Relaxed point defects in Ti2Si (I4/mcm)

Each is one defect in a periodic cell, named by the atoms that it adds and removes. Nearby atoms may have rearranged, and its site needn't be the most stable one. Unless it was free, the lattice is the bulk crystal's, which may come from another functional.

One Ti vacancy (Si16Ti31), relaxed in PBEsol:
47
Lattice="0 0 9.807 6.0845 -6.0845 -4.9035 6.0845 6.0845 4.9035" pbc="T T T"
Si 6.082 -6.056 -3.684
Ti 7.021 -3.998 -2.38
Ti 5.142 -3.984 0
Ti 7.022 -2.105 0
Ti 3.986 -0.935 0
Ti 10.067 -0.93 0
Si 6.08 0.021 1.222
Ti 7.021 -3.998 2.38
Ti 5.129 -2.106 2.38
Ti 8.202 -0.925 2.409
Ti 2.099 -0.943 2.452
Ti 3.976 0.934 2.452
Ti 10.07 0.944 2.452
Ti 7.017 2.099 2.458
Si 6.082 -6.056 3.684
Si 3.071 -3.045 3.684
Si 9.049 -3.02 3.686
Si 6.107 -0.078 3.686
Si 3.063 3.038 3.682
Si 9.116 3.041 3.68
Ti 5.262 -3.865 4.903
Ti 3.953 -0.919 4.903
Ti 10.073 -0.93 4.903
Ti 2.107 0.944 4.903
Ti 8.197 0.947 4.903
Ti 5.167 2.058 4.903
Ti 7.006 3.979 4.903
Si 3.071 -3.045 6.123
Si 9.049 -3.02 6.121
Si 6.107 -0.078 6.121
Si 3.063 3.038 6.125
Si 9.116 3.041 6.127
Ti 7.017 2.099 7.349
Ti 5.129 -2.106 7.427
Ti 2.099 -0.943 7.355
Ti 8.202 -0.925 7.398
Ti 3.976 0.934 7.355
Ti 10.07 0.944 7.355
Ti 5.141 3.975 7.361
Si 6.08 0.021 8.585
Si 6.083 6.073 8.583
Ti 2.123 0.911 9.807
Ti 8.197 0.94 9.807
Ti 5.1 2.125 9.807
Ti 7.022 3.963 9.807
Si 6.083 6.073 11.031
Ti 5.141 3.975 12.253

One Si vacancy (Si15Ti32), relaxed in PBEsol:
47
Lattice="0 0 9.807 6.0845 -6.0845 -4.9035 6.0845 6.0845 4.9035" pbc="T T T"
Ti 7.022 -4.006 -2.439
Si 3.043 -3.042 -1.226
Ti 5.152 -3.977 -0.008
Ti 7.022 -2.109 -0.007
Ti 3.959 -0.92 -0.002
Ti 10.09 -0.937 -0.013
Si 3.038 -3.038 1.226
Si 6.085 0 1.226
Ti 7.017 -3.977 2.46
Ti 5.147 -2.109 2.459
Ti 2.079 -0.937 2.465
Ti 8.21 -0.92 2.454
Ti 3.959 0.92 2.454
Ti 10.09 0.937 2.465
Ti 7.022 2.109 2.459
Si 3.042 -3.043 3.678
Si 0 0 3.666
Si 6.085 0 3.678
Si 3.043 3.042 3.678
Ti 5.147 -4.006 4.89
Ti 7.005 -2.126 4.901
Ti 3.975 -0.938 4.897
Ti 10.062 -0.932 4.895
Ti 2.107 0.932 4.895
Ti 8.194 0.938 4.897
Ti 5.164 2.126 4.901
Ti 7.022 4.006 4.89
Si 3.047 -3.047 6.129
Si 0 0 6.129
Si 6.085 0 6.129
Si 3.047 3.047 6.129
Ti 5.164 -2.126 7.358
Ti 2.107 -0.932 7.364
Ti 8.194 -0.938 7.362
Ti 3.975 0.938 7.362
Ti 10.062 0.932 7.364
Ti 7.005 2.126 7.358
Ti 5.147 4.006 7.368
Si 0 0 8.593
Si 6.085 0 8.581
Si 3.042 3.043 8.581
Ti 2.079 0.937 9.794
Ti 8.21 0.92 9.805
Ti 5.147 2.109 9.8
Ti 7.017 3.977 9.799
Si 3.038 3.038 11.033
Ti 5.152 3.977 12.267
